Relaxed point defects in CdBeTe2 (Pna21)

Each is one defect in a periodic cell, named by the atoms that it adds and removes. Nearby atoms may have rearranged, and its site needn't be the most stable one. Unless it was free, the lattice is the bulk crystal's, which may come from another functional.

One Te vacancy (Be16Cd16Te31), relaxed in r2SCAN+rVV10:
63
Lattice="-7.3258 -8.611 7.0442 0 -17.2221 14.0884 14.6516 17.2221 0" pbc="T T T"
Te 6.533 7.344 0.709
Te 13.868 15.961 0.73
Cd -0.666 -1.073 3.543
Be 3.156 1.148 3.516
Cd 6.613 7.538 3.525
Be 10.556 9.633 3.543
Te 4.248 3.238 4.165
Te 11.786 11.63 4.257
Te 0.447 -3.44 4.597
Te 7.76 5.206 4.609
Cd 0.671 -7.472 6.969
Cd 4.338 3.19 6.957
Be 11.535 7.506 7.016
Cd -3.06 -5.304 7.064
Be 0.528 -3.214 7.054
Be 4.251 -1.098 7.066
Cd 7.94 1.007 7.092
Be 7.854 5.395 7.062
Te 2.879 -3.021 7.747
Te 10.209 5.591 7.763
Te 13.899 7.397 7.763
Te 6.555 -1.312 7.87
Te -4.061 -7.734 8.105
Te -0.452 -5.17 8.133
Te 3.266 0.869 8.126
Te 6.89 3.422 8.122
Cd -4.27 -11.834 10.577
Cd -0.619 -9.643 10.599
Be 3.076 -7.492 10.594
Be -0.651 -5.319 10.591
Cd 3.01 -3.158 10.552
Be 10.435 1.079 10.623
Be 6.803 3.176 10.579
Cd 7.115 -1.684 10.798
Te 8.07 1.177 11.231
Te 0.719 -7.275 11.319
Te 4.448 -5.52 11.28
Te 11.788 3.028 11.276
Te 0.45 -12.039 11.631
Te 4.346 -0.939 11.614
Te 4.063 -9.462 11.665
Te -3.217 -9.445 11.654
Cd 0.68 -16.2 14.054
Cd -3.05 -13.969 14.069
Be 0.58 -11.763 14.072
Be 4.164 -9.704 14.129
Cd 8 -7.58 14.112
Cd 4.276 -5.359 14.103
Be 11.53 -1.029 14.074
Be 7.929 -3.133 14.614
Te 10.277 -3.039 14.799
Te 2.86 -11.623 14.911
Te -0.419 -13.809 15.091
Te -4.11 -16.321 15.191
Te 3.231 -7.718 15.188
Te 6.895 -5.195 15.168
Be -0.682 -14.308 17.392
Cd -4.264 -20.48 17.634
Be 6.823 -5.429 17.648
Cd 2.185 -11.719 17.835
Te 0.791 -15.918 18.335
Te 8.163 -7.401 18.303
Te 4.03 -9.546 18.683
